Relaxed structures: amorphous SiO2/HfO2 with an oxide layer of 75% Gd and 25% Ta

Each slab has the added oxide between SiO2 below and HfO2 above. Learned potentials melted, quenched and relaxed it. DFT then relaxed only its middle, for up to 12 steps.

A slab (Gd6Hf24O110Si24Ta2), relaxed in r2SCAN:
166
Lattice="10.5 0 0 0 10.5 0 0 0 29" pbc="T T F"
O 3.003 5.303 5.001
O 2.218 7.992 5.035
O 0.328 6.162 5.234
O 0.389 10.054 5.272
Si 1.937 6.441 5.54
O 3.007 0.001 5.564
O 3.948 2.685 5.555
O 8.006 0.011 5.693
Si 4.059 4.326 5.847
O 5.602 4.932 5.782
O 9.13 8.247 5.761
Si 1.809 9.397 5.797
O 8.254 5.712 5.999
Si 9.542 6.713 6.112
Si 9.46 9.825 6.056
Si 3.913 1.186 6.274
O 5.473 0.71 6.43
Si 6.841 5.403 6.779
Si 6.946 0.243 6.936
O 2.064 6.485 7.165
O 3.537 4.511 7.328
O 1.465 8.93 7.36
O 9.767 10.467 7.545
O 6.519 6.773 7.602
O 10.076 6.903 7.639
O 3.166 1.264 7.719
O 7.048 4.171 7.834
O 6.835 9.361 7.806
O 7.665 1.368 7.887
Si 1.074 7.456 8
Si 9.141 1.09 8.562
Si 6.793 7.977 8.661
O 10.055 2.446 8.797
O 1.99 3.225 8.873
Si 3.527 4.075 8.979
Si 3.255 1.258 9.294
Si 6.731 4.22 9.421
O 4.121 10.393 9.427
O 8.139 7.694 9.479
Si 0.589 3.361 9.629
O 1.372 7.33 9.584
O 4.085 2.605 9.713
O 5.202 4.708 9.667
O 0.314 4.934 9.827
O 5.625 8.27 9.771
O 9.025 0.332 9.97
O 2.948 5.22 10.026
O 6.946 2.803 10.169
O 7.751 5.203 10.215
O 2.012 0.837 10.299
Si 1.51 5.915 10.412
Si 5.141 9.678 10.383
O 6.272 0.281 10.733
Si 8.28 6.652 10.72
O 0.595 2.796 11.217
Si 6.609 1.759 11.341
O 9.674 6.809 11.433
Si 8.944 0.274 11.564
Si 1.205 1.325 11.6
O 4.371 9.42 11.818
O 7.158 7.08 11.854
O 1.641 6.009 12.007
O 10.491 0.352 12.091
O 8.025 1.491 12.119
O 8.297 9.425 12.1
Gd 4.927 4.743 12.203
O 5.439 2.256 12.346
O 4.504 6.771 12.635
O 2.1 1.562 12.931
Si 7.535 8.254 12.902
Si 4.601 8.286 13.012
Gd 0.304 7.138 13.226
Gd 4.122 0.829 13.491
O 6.104 8.736 13.548
O 6.827 4.702 13.577
O 3.292 3.987 13.906
O 8.633 7.795 13.977
O 3.41 8.917 13.985
Gd 0.939 3.277 14.099
O 10.069 5.232 14.081
O 9.153 2.874 14.164
Ta 8.317 4.639 14.651
O 3.088 6.423 14.923
Si 3.204 4.841 15.28
O 0.949 8.231 15.379
O 4.48 0.769 15.526
O 0.543 1.666 15.7
Hf 9.091 1.775 15.827
Ta 2.892 8.101 15.754
O 1.721 4.55 15.996
O 8.14 6.023 16.02
O 8.39 10.453 15.999
Gd 9.029 8.174 16.077
O 4.663 8.608 16.238
O 4.411 4.655 16.314
O 8.19 3.587 16.393
Hf 4.58 10.361 17.228
O 2.628 9.293 17.39
O 2.866 6.774 17.619
O 7.208 8.569 17.554
Gd 1.087 0.375 17.672
O 9.967 6.704 17.725
O 3.135 1.292 17.847
O 9.47 1.469 17.849
O 6.33 0.871 17.923
Hf 8.297 5.271 17.931
Hf 1.184 5.475 17.878
O 9.89 9.342 17.885
O 6.366 5.995 18.121
Hf 4.476 5.304 18.171
Hf 8.093 10.297 18.193
O 10.204 4.22 18.369
O 2.575 4.322 18.715
O 4.928 3.583 19.016
O 4.765 8.982 19.047
O 7.839 3.641 19.138
Hf 6.485 7.756 19.264
Hf 2.933 8.088 19.31
Hf 6.345 2.252 19.409
Hf 3.085 2.488 19.376
Hf 9.649 2.643 19.432
Hf 10.009 7.988 19.419
O 1.095 1.742 19.637
O 1.249 9.125 19.602
O 1.168 6.53 19.733
O 8.29 6.459 19.741
O 4.506 6.563 19.829
O 8.146 9.023 19.792
O 8.132 1.205 19.9
O 4.638 1.271 19.973
O 2.9 2.441 21.494
O 6.397 2.442 21.49
O 9.898 2.443 21.491
O 2.9 7.689 21.477
O 6.403 7.692 21.476
O 9.906 7.689 21.474
O 2.903 5.159 21.677
O 6.401 5.162 21.669
O 9.902 5.162 21.674
O 2.901 10.414 21.681
O 6.4 10.416 21.685
O 9.903 10.415 21.678
Hf 1.151 1.03 21.973
Hf 4.651 1.031 21.977
Hf 8.152 1.031 21.974
Hf 1.153 6.276 21.957
Hf 4.652 6.278 21.956
Hf 8.152 6.28 21.955
Hf 2.902 3.694 23.075
Hf 6.401 3.697 23.07
Hf 9.9 3.695 23.073
Hf 2.901 8.938 23.065
Hf 6.402 8.94 23.066
Hf 9.903 8.938 23.062
O 1.147 2.396 23.447
O 8.149 2.401 23.446
O 1.151 7.641 23.433
O 4.655 7.646 23.428
O 8.154 7.647 23.428
O 4.653 2.399 23.45
O 1.152 4.839 23.491
O 4.653 4.843 23.491
O 8.148 4.845 23.489
O 1.151 10.083 23.494
O 4.648 10.086 23.5
O 8.155 10.087 23.495

A slab (Gd6Hf24O110Si24Ta2), relaxed in r2SCAN:
166
Lattice="10.5 0 0 0 10.5 0 0 0 29" pbc="T T F"
O 2.867 2.865 5.129
O 5.545 3.432 5.095
O 0.218 3.483 5.091
O 0.972 0.906 5.227
O 7.656 1.917 5.164
O 0.403 8.743 5.284
O 8.999 10.304 5.284
O 10.279 6.094 5.401
O 8.203 4.44 5.5
Si 1.363 2.436 5.617
Si 7.058 3.302 5.712
O 2.228 7.192 5.814
Si 0.024 10.211 5.805
Si 9.795 4.607 5.851
Si 7.805 0.562 6.029
Si 4.264 2.882 5.975
Si 0.621 7.326 6.024
O 6.435 10.212 6.025
O 4.045 9.175 6.274
O 4.459 1.349 6.504
Si 3.308 7.849 6.822
Si 5.028 10.358 6.807
O 4.31 6.599 7.112
O 1.403 2.57 7.239
O 4.238 3.925 7.232
O 6.815 3.069 7.283
O 0.079 10.281 7.443
O 10.083 4.404 7.463
O 8.265 0.832 7.574
O 2.075 5.135 7.644
O 0.199 7.421 7.609
Si 3.682 5.298 7.866
Si 1.043 3.939 8.039
O 2.537 8.238 8.211
O 5.268 10.115 8.386
Si 9.358 0.05 8.495
Si 1.112 7.881 8.827
Si 6.831 3.344 8.88
O 8.882 9.112 9.019
O 6.775 4.908 9.29
O 8.243 2.856 9.447
O 3.937 5.7 9.417
O 5.703 2.447 9.579
O 0.976 3.498 9.573
O 9.877 0.936 9.721
Si 5.221 9.596 9.924
O 3.205 2.252 10.066
O 4.333 8.263 10.081
O 8.153 6.952 10.25
O 0.771 7.859 10.317
Si 8.147 8.541 10.347
O 6.698 9.187 10.4
Si 8.932 1.984 10.56
Si 4.317 6.74 10.645
Si 4.668 1.931 10.717
Si 7.173 5.702 10.679
O 4.728 0.312 10.84
Si 2.04 3.11 10.758
O 2.523 4.532 11.23
O 5.773 6.34 11.197
O 7.968 1.038 11.499
O 9.786 2.905 11.54
O 8.933 9.063 11.703
O 7.902 4.882 11.816
O 3.292 6.75 11.907
O 1.636 2.328 12.139
O 4.881 2.643 12.13
Si 8.741 0.004 12.515
Si 2.633 5.386 12.591
O 10.267 0.593 12.66
Si 0.15 2.187 12.742
Gd 0.35 7.684 12.691
O 1.153 5.731 13.12
O 3.639 4.626 13.579
Gd 8.727 4.85 13.782
O 9.124 7.022 13.873
O 10.034 2.929 14.03
Ta 4.947 3.213 14.036
O 8.223 10.35 13.998
O 1.484 8.771 14.161
O 6.55 4.153 14.282
O 5.327 1.393 14.571
O 1.116 1 15.088
O 6.016 8.815 15.317
Gd 8.131 8.424 15.439
Gd 9.37 1.318 15.578
Ta 1.449 9.809 15.669
O 4.388 3.546 15.829
Hf 5.432 10.498 15.969
O 10.092 9.673 16.176
O 3.34 10.041 16.232
O 8.299 3.252 16.396
Gd 6.364 4.581 16.556
O 7.8 6.467 16.601
O 7.513 0.112 16.683
O 4.874 0.816 17.849
Gd 3.381 3.298 17.897
O 4.726 5.561 17.948
O 1.786 8.55 17.855
O 9.928 1.496 17.961
O 2.137 5.182 18.036
O 2.165 1.381 18.065
O 5.696 3.216 18.222
O 9.941 5.017 18.163
O 4.433 8.468 18.191
Hf 8.809 3.257 18.34
O 9.242 8.479 18.333
Hf 3.134 6.857 18.45
Hf 3.179 10.172 18.397
Hf 8.536 6.53 18.477
Hf 8.509 10.447 18.464
O 7.49 4.727 18.824
O 7.673 1.798 19.188
O 6.866 9.995 19.437
Hf 5.748 1.544 19.531
O 6.872 6.964 19.524
Hf 0.8 1.534 19.646
Hf 5.664 4.997 19.633
Hf 0.467 8.53 19.634
Hf 0.797 4.995 19.67
O 1.828 3.266 19.751
Hf 5.658 8.495 19.755
O 1.74 6.896 19.889
O 1.722 10.163 19.87
O 9.862 3.245 20.12
O 4.413 10.316 20.144
O 9.758 10.319 20.115
O 4.56 3.269 20.205
O 4.376 6.705 20.163
O 9.771 6.73 20.157
O 0.419 1.519 21.784
O 5.668 1.518 21.782
O 0.421 5.02 21.785
O 5.671 5.021 21.784
O 0.42 8.519 21.784
O 5.67 8.519 21.785
O 3.141 1.517 21.979
O 8.392 1.517 21.978
O 3.141 5.015 21.979
O 8.393 5.016 21.98
O 3.142 8.514 21.98
O 8.392 8.516 21.98
Hf 4.255 3.266 22.267
Hf 9.507 3.265 22.268
Hf 4.257 6.766 22.269
Hf 9.506 6.767 22.268
Hf 4.255 10.266 22.267
Hf 9.505 10.266 22.266
Hf 1.67 1.515 23.368
Hf 6.919 1.515 23.368
Hf 1.67 5.014 23.37
Hf 6.92 5.014 23.369
Hf 1.67 8.513 23.369
Hf 6.92 8.514 23.368
O 0.373 3.268 23.742
O 5.624 3.268 23.739
O 0.373 6.77 23.744
O 5.623 6.769 23.743
O 0.374 10.268 23.741
O 5.623 10.27 23.74
O 2.816 3.265 23.793
O 8.066 3.264 23.792
O 2.815 6.762 23.792
O 8.065 6.764 23.791
O 2.815 10.264 23.79
O 8.065 10.264 23.79

A slab (Gd6Hf24O110Si24Ta2), relaxed in r2SCAN:
166
Lattice="10.5 0 0 0 10.5 0 0 0 29" pbc="T T F"
O 1.528 5.65 5.121
O 10.086 7.745 5.221
O 2.357 2.89 5.322
O 7.409 8.107 5.309
O 4.692 8.739 5.262
O 2.846 0.21 5.37
O 0.362 1.265 5.396
O 3.949 4.829 5.746
O 2.122 8.178 5.741
Si 0.961 7.053 5.803
O 8.904 10.155 5.79
Si 1.901 1.433 5.884
Si 2.369 4.428 5.876
Si 8.849 8.543 5.942
O 8.444 2.309 6.022
O 6.804 4.389 6.035
Si 3.306 9.261 5.968
Si 5.981 8.136 6.072
Si 9.491 1.085 6.242
Si 5.364 5.053 6.516
O 5.612 6.641 6.556
Si 8.04 3.655 6.845
O 9.398 4.539 7.097
O 1.598 4.3 7.332
O 0.579 6.617 7.32
O 6.166 9.104 7.38
O 1.927 1.31 7.517
O 8.875 8.168 7.516
O 3.611 9.394 7.568
O 9.86 1.13 7.829
Si 0.256 5.11 7.835
O 5.057 4.369 7.947
O 7.438 3.297 8.322
Si 4.966 9.235 8.459
Si 0.757 1.27 8.634
Si 9.089 8.812 8.949
Si 6.024 3.713 9.056
O 5.543 10.484 9.297
O 0.007 4.957 9.397
O 4.774 7.977 9.439
O 8.157 9.952 9.481
O 0.922 10.344 9.454
O 0.843 2.519 9.636
O 5.103 2.509 9.628
O 10.21 8.152 9.796
O 2.293 8.074 10.223
Si 6.834 0.001 10.307
O 6.267 4.806 10.254
Si 0.355 3.816 10.542
Si 0.995 9.036 10.496
Si 3.787 7.627 10.714
O 6.921 1.479 10.967
O 4.046 6.042 11.013
Si 5.34 2.044 11.191
O 9.572 3.287 11.396
O 1.391 4.571 11.527
Si 5.232 4.996 11.512
O 6.542 9.414 11.453
O 4.649 0.741 11.887
O 4.913 3.421 11.934
O 4.163 8.573 11.992
O 0.647 9.292 11.99
Si 5.222 9.752 12.403
O 5.764 5.625 12.908
Si 9.281 3.213 13.022
O 7.685 3.424 13.278
O 1.764 2.844 13.41
Ta 1.504 4.764 13.487
O 10.027 4.559 13.629
O 1.436 6.676 13.696
O 9.795 1.904 13.791
O 3.405 4.935 13.928
O 5.723 9.713 13.883
Gd 0.028 8.362 14.003
Si 4.967 5.088 14.273
O 8.649 7.267 14.498
Ta 1.458 1.462 14.681
Si 7.103 3.168 14.795
O 5.552 3.684 14.823
O 0.456 10.353 14.824
O 3.205 1.003 14.954
O 7.069 1.587 15.078
Gd 6.545 7.962 15.22
O 5.048 6.254 15.351
O 1.216 4.901 15.674
Gd 5.202 0.509 15.798
Gd 9.083 0.769 15.784
Gd 9.559 5.699 15.761
Gd 2.755 6.664 15.815
O 7.998 3.987 15.88
O 0.936 7.962 16.07
O 4.572 8.899 16.115
O 7.821 9.487 16.106
O 0.792 2.274 16.196
O 9.233 7.199 17.52
O 9.037 1.954 17.574
O 6.098 2.393 17.678
O 2.979 2.497 17.707
Hf 1.26 3.704 17.666
O 2.94 5.048 17.653
O 6.341 7.687 17.706
O 9.79 4.608 17.811
O 2.868 7.649 17.812
O 9.851 9.982 17.785
O 2.747 10.181 17.827
O 6.227 4.892 17.931
Hf 1.127 8.888 17.895
O 6.084 10.278 17.855
Hf 7.887 3.559 18.107
Hf 8.02 8.839 18.077
Hf 4.545 8.86 18.166
Hf 4.559 3.652 18.256
O 0.873 2.201 19.064
Hf 9.698 0.997 19.267
Hf 2.68 1.078 19.282
Hf 9.707 6.186 19.255
Hf 2.744 6.279 19.347
Hf 6.328 6.346 19.332
O 0.878 7.435 19.273
Hf 6.206 1.088 19.371
O 1.123 4.913 19.626
O 4.571 7.386 19.575
O 4.489 2.215 19.668
O 7.894 2.249 19.671
O 8.036 4.911 19.724
O 8.03 7.453 19.663
O 7.991 10.177 19.682
O 4.408 4.911 19.81
O 1 10.236 19.755
O 4.442 10.185 19.792
O 2.736 0.823 21.414
O 6.238 0.826 21.413
O 9.735 0.824 21.412
O 2.737 6.073 21.409
O 6.236 6.075 21.411
O 9.738 6.072 21.411
O 2.739 3.546 21.608
O 6.239 3.548 21.607
O 9.741 3.547 21.608
O 2.739 8.796 21.609
O 6.239 8.798 21.608
O 9.743 8.798 21.609
Hf 0.99 4.661 21.895
Hf 4.489 4.662 21.895
Hf 7.99 4.662 21.894
Hf 0.992 9.912 21.899
Hf 4.489 9.912 21.898
Hf 7.991 9.911 21.896
Hf 2.739 2.076 22.998
Hf 6.24 2.076 22.996
Hf 9.739 2.075 22.997
Hf 2.739 7.324 22.996
Hf 6.238 7.326 22.995
Hf 9.74 7.325 22.996
O 0.987 0.783 23.368
O 4.489 0.783 23.368
O 7.989 0.779 23.368
O 0.99 3.224 23.425
O 4.49 3.224 23.422
O 7.989 3.221 23.419
O 0.991 6.033 23.365
O 4.487 6.032 23.366
O 7.988 6.03 23.366
O 0.99 8.473 23.427
O 4.489 8.473 23.424
O 7.99 8.47 23.419

A slab (Gd6Hf24O110Si24Ta2), relaxed in r2SCAN:
166
Lattice="10.5 0 0 0 10.5 0 0 0 30" pbc="T T F"
O 2.196 9.582 5.471
O 3.457 1.497 5.611
O 4.907 9.695 5.63
O 2.229 6.995 5.756
O 3.56 4.339 5.854
O 10.252 8.343 5.987
Si 3.481 10.419 6.042
Si 1.383 8.343 6.19
O 7.583 8.795 6.242
Si 3.714 2.834 6.54
Si 2.72 5.62 6.52
Si 6.082 9.27 6.706
O 9.355 0.16 6.827
O 10.402 2.577 6.751
O 1.267 4.969 6.841
Si 9.071 9.065 6.898
O 5.261 2.635 7.061
O 6.335 0.138 7.522
Si 0.986 3.529 7.515
Si 9.438 1.567 7.607
O 2.467 2.821 7.637
O 5.471 8.047 7.57
O 3.37 10.364 7.682
O 7.912 2.169 7.76
O 3.667 6.087 7.767
O 1.453 8.596 7.796
Si 6.341 1.71 7.877
O 9.073 8.654 8.486
Si 4.519 7.212 8.579
Si 2.511 9.425 8.7
O 0.241 3.894 8.888
O 10.253 1.353 9.001
O 9.43 6.233 9.227
O 3.45 8.221 9.29
O 5.995 1.929 9.417
Si 8.842 7.645 9.724
O 5.237 6.451 9.818
Si 10.081 4.932 9.937
O 1.903 10.239 9.89
O 7.282 7.878 10.058
Si 9.9 1.301 10.632
O 8.845 4.187 10.665
O 8.266 1.293 10.871
Si 6.643 1.806 10.873
Si 6.262 6.992 10.95
O 0.594 5.603 11.029
O 9.483 7.746 11.224
Si 1.421 9.706 11.335
O 10.45 10.434 11.371
O 0.184 2.465 11.511
O 6.598 3.26 11.584
O 1.417 8.108 11.562
O 5.802 0.797 11.746
O 7.041 5.796 11.709
Si 7.75 4.353 11.852
Si 0.291 6.985 11.86
O 5.685 7.842 12.201
O 2.546 10.206 12.347
Si 0.643 2.658 13.076
Gd 7.095 10.336 13.129
O 8.393 4.153 13.298
O 2.103 2.017 13.361
O 0.145 6.626 13.424
Si 2.523 0.481 13.746
O 0.7 4.141 13.66
O 9.098 9.752 13.915
O 10.085 1.769 13.979
Ta 5.622 7.045 14.044
O 4.921 5.32 14.202
O 7.266 1.771 14.371
O 3.901 0.489 14.509
Si 10.146 0.243 14.585
Si 0.337 5.452 14.563
O 1.244 10.274 14.574
O 6.241 9.248 14.696
Gd 5 2.635 14.773
O 7.219 6.89 14.918
Ta 8.167 3.333 15.102
O 4.191 7.671 15.064
O 9.524 5.15 15.525
O 1.396 5.848 15.731
O 3.341 3.551 15.779
O 6.617 3.892 15.803
Gd 8.083 8.712 15.951
O 10.259 7.995 16.117
O 9.824 0.163 16.175
Gd 3.606 5.73 16.21
Gd 4.682 9.584 16.291
O 9.174 2.665 16.54
O 4.841 1.508 16.72
Hf 0.972 9.325 16.942
O 1.769 0.98 17.039
O 2.791 8.711 17.13
Hf 10.014 6.331 17.259
Hf 3.076 2.588 17.494
O 8.261 7.207 17.627
O 6.637 9.522 17.578
Hf 10.469 1.654 17.682
O 4.866 7.342 17.701
O 1.126 3.293 18.1
O 3.612 4.476 18.246
O 0.956 7.514 18.398
Gd 6.199 1.286 18.499
O 0.035 10.062 18.502
O 7.346 2.996 18.736
Hf 6.522 7.592 18.75
O 4.057 1.945 19.146
O 9.999 5.476 19.133
Hf 3.205 7.961 19.084
O 4.011 9.677 19.389
O 10.277 1.836 19.648
O 7.019 5.945 19.61
Hf 0.492 3.787 20.038
O 8.242 0.209 20.073
O 4.255 6.587 20.06
Hf 7.337 4.178 20.243
Hf 3.727 4.706 20.253
O 1.769 5.506 20.328
Hf 0.408 7.001 20.313
Hf 10.368 10.45 20.422
O 6.374 8.651 20.523
O 1.777 0.411 20.618
Hf 3.652 0.711 20.62
O 5.797 0.691 20.782
O 1.964 8.194 20.765
O 9.514 8.435 20.821
Si 6.993 10.117 20.843
O 2.256 3.148 20.875
O 9.152 3.607 20.942
O 5.485 3.65 20.856
O 0.359 4.582 22.473
O 3.858 4.581 22.475
O 7.361 4.583 22.474
O 0.359 9.831 22.455
O 3.856 9.83 22.455
O 7.358 9.83 22.457
O 0.361 2.059 22.664
O 3.863 2.057 22.664
O 7.362 2.059 22.665
O 0.359 7.304 22.656
O 3.86 7.305 22.658
O 7.36 7.304 22.657
Hf 2.11 8.422 22.94
Hf 5.611 8.421 22.94
Hf 9.111 8.42 22.94
Hf 2.112 3.173 22.96
Hf 5.611 3.173 22.96
Hf 9.111 3.175 22.96
Hf 0.361 0.584 24.043
Hf 3.861 0.583 24.043
Hf 7.362 0.584 24.044
Hf 0.36 5.84 24.053
Hf 3.86 5.842 24.054
Hf 7.36 5.841 24.054
O 2.108 4.549 24.428
O 5.61 4.549 24.428
O 9.109 4.549 24.429
O 2.111 9.796 24.408
O 5.609 9.796 24.407
O 9.113 9.794 24.408
O 2.112 1.734 24.479
O 5.613 1.734 24.482
O 9.111 1.733 24.482
O 2.109 6.99 24.473
O 5.61 6.991 24.475
O 9.11 6.99 24.475

A slab (Gd6Hf24O110Si24Ta2), relaxed in r2SCAN:
166
Lattice="10.5 0 0 0 10.5 0 0 0 30" pbc="T T F"
O 2.8 1.732 5.488
O 3.78 4.45 5.581
O 2.109 9.531 5.721
O 5.702 6.305 5.836
O 2.849 6.98 5.913
Si 4.111 5.93 6.232
Si 3.501 2.99 6.27
O 8.087 7.658 6.307
Si 2.239 0.499 6.419
O 0.204 7.961 6.619
Si 1.842 8.138 6.562
O 8.111 5.045 6.709
Si 7.133 6.383 6.708
O 0.777 1.049 6.846
O 4.866 2.257 6.761
O 9.102 10.183 6.824
O 8.94 2.442 7.133
Si 9.228 8.556 7.076
Si 9.775 1.052 7.433
O 2.535 3.349 7.535
O 3.264 0.193 7.7
Si 8.142 3.76 7.734
O 4.159 5.885 7.856
O 6.579 3.515 8.012
O 2.259 8.384 8.131
Si 5.511 2.351 8.235
O 6.653 6.576 8.251
O 4.837 8.443 8.265
Si 3.508 9.333 8.594
Si 5.133 6.892 8.699
O 8.918 8.432 8.667
O 6.283 1.079 8.88
O 9.939 0.973 9.053
Si 2.794 3.078 9.104
O 8.663 4.085 9.245
O 4.367 2.756 9.304
O 1.899 1.752 9.66
O 2.337 4.397 9.889
Si 0.557 0.927 10.197
Si 9.221 9.077 10.177
O 3.632 9.71 10.16
O 5.041 6.576 10.277
Si 6.902 0.891 10.38
O 0.237 9.807 10.484
O 7.923 10.135 10.485
Si 8.08 3.804 10.741
O 7.618 2.254 10.84
O 6.78 4.706 11.102
O 5.59 0.67 11.318
O 8.952 7.95 11.265
Si 2.518 4.823 11.434
O 0.085 1.753 11.488
Si 5.467 5.579 11.518
Si 4.4 10.09 11.554
O 1.958 6.318 11.682
O 9.318 4.024 11.799
O 4.105 4.686 11.806
Si 0.073 3.121 12.326
O 1.552 3.818 12.293
O 5.129 8.899 12.355
O 3.221 0.168 12.535
O 5.816 6.44 12.833
Gd 7.522 8.36 12.782
Si 1.518 6.81 13.185
O 1.971 8.415 13.162
O 0.05 6.401 13.621
Si 2.23 9.957 13.638
O 1.038 0.516 13.813
O 10.326 2.789 13.898
O 8.584 9.9 13.878
Gd 4.405 7.658 14.042
O 2.688 6.151 14.162
O 8.028 7.115 14.589
Si 0.55 1.686 14.855
O 3.094 9.779 15.028
Hf 9.426 5.488 15.068
Si 9.392 9.865 15.249
O 7.868 4.201 15.339
O 5.918 8.544 15.301
O 0.217 8.967 15.378
O 1.857 2.173 15.687
O 9.876 0.943 15.776
O 4.778 3.447 15.847
O 0.414 4.599 15.814
Gd 3.979 1.381 15.884
Gd 2.509 4.721 15.916
Ta 7.31 7.756 16.241
O 8.395 9.388 16.49
Hf 6.47 4.193 16.616
O 5.928 6.177 16.66
O 8.925 6.455 16.769
O 2.217 6.626 16.87
Gd 1.731 8.773 16.851
O 5.533 0.545 16.986
O 6.964 2.623 18.021
Gd 9.2 1.095 18.203
O 3.187 10.038 18.227
O 7.207 7.738 18.316
O 3.827 2.098 18.395
O 0.548 2.356 18.42
O 3.821 4.949 18.44
O 0.515 10.222 18.373
O 7.312 5.091 18.496
O 0.387 7.614 18.487
O 3.864 7.517 18.603
Ta 5.714 1.19 18.709
O 0.361 5.11 18.661
O 7.299 0.082 18.828
Hf 9.225 6.341 18.758
Hf 5.54 6.459 18.839
Hf 2.049 1.123 18.936
Hf 2.103 6.365 18.9
O 8.993 2.627 19.898
Hf 0.312 3.644 20.007
Hf 3.833 3.696 20.023
Hf 7.364 3.763 20.016
Hf 0.285 9.008 20.041
Hf 3.77 9 19.981
Hf 7.398 9.005 20.035
O 5.629 2.643 20.174
O 9.033 7.814 20.153
O 5.263 0.01 20.29
O 2.134 2.591 20.347
O 2.061 7.874 20.301
O 5.639 7.953 20.267
O 2.161 5.076 20.498
O 9.03 5.106 20.471
O 5.542 5.179 20.452
O 9.185 10.314 20.455
O 2.039 10.392 20.527
O 0.319 3.985 22.123
O 3.819 3.984 22.12
O 7.319 3.983 22.122
O 0.318 9.234 22.12
O 3.82 9.232 22.121
O 7.319 9.233 22.121
O 0.319 1.261 22.317
O 3.82 1.26 22.316
O 7.32 1.261 22.318
O 0.321 6.512 22.314
O 3.82 6.511 22.318
O 7.321 6.51 22.318
Hf 2.068 0.148 22.603
Hf 5.57 0.147 22.605
Hf 9.068 0.149 22.605
Hf 2.069 5.398 22.606
Hf 5.569 5.398 22.606
Hf 9.07 5.397 22.605
Hf 0.32 2.734 23.706
Hf 3.82 2.734 23.704
Hf 7.319 2.735 23.706
Hf 0.32 7.983 23.703
Hf 3.82 7.984 23.705
Hf 7.321 7.983 23.705
O 2.069 1.587 24.128
O 5.569 1.588 24.13
O 9.07 1.589 24.13
O 2.072 4.028 24.078
O 5.565 4.028 24.078
O 9.066 4.03 24.08
O 2.068 6.838 24.13
O 5.57 6.838 24.13
O 9.072 6.837 24.13
O 2.068 9.278 24.076
O 5.569 9.278 24.078
O 9.068 9.278 24.078
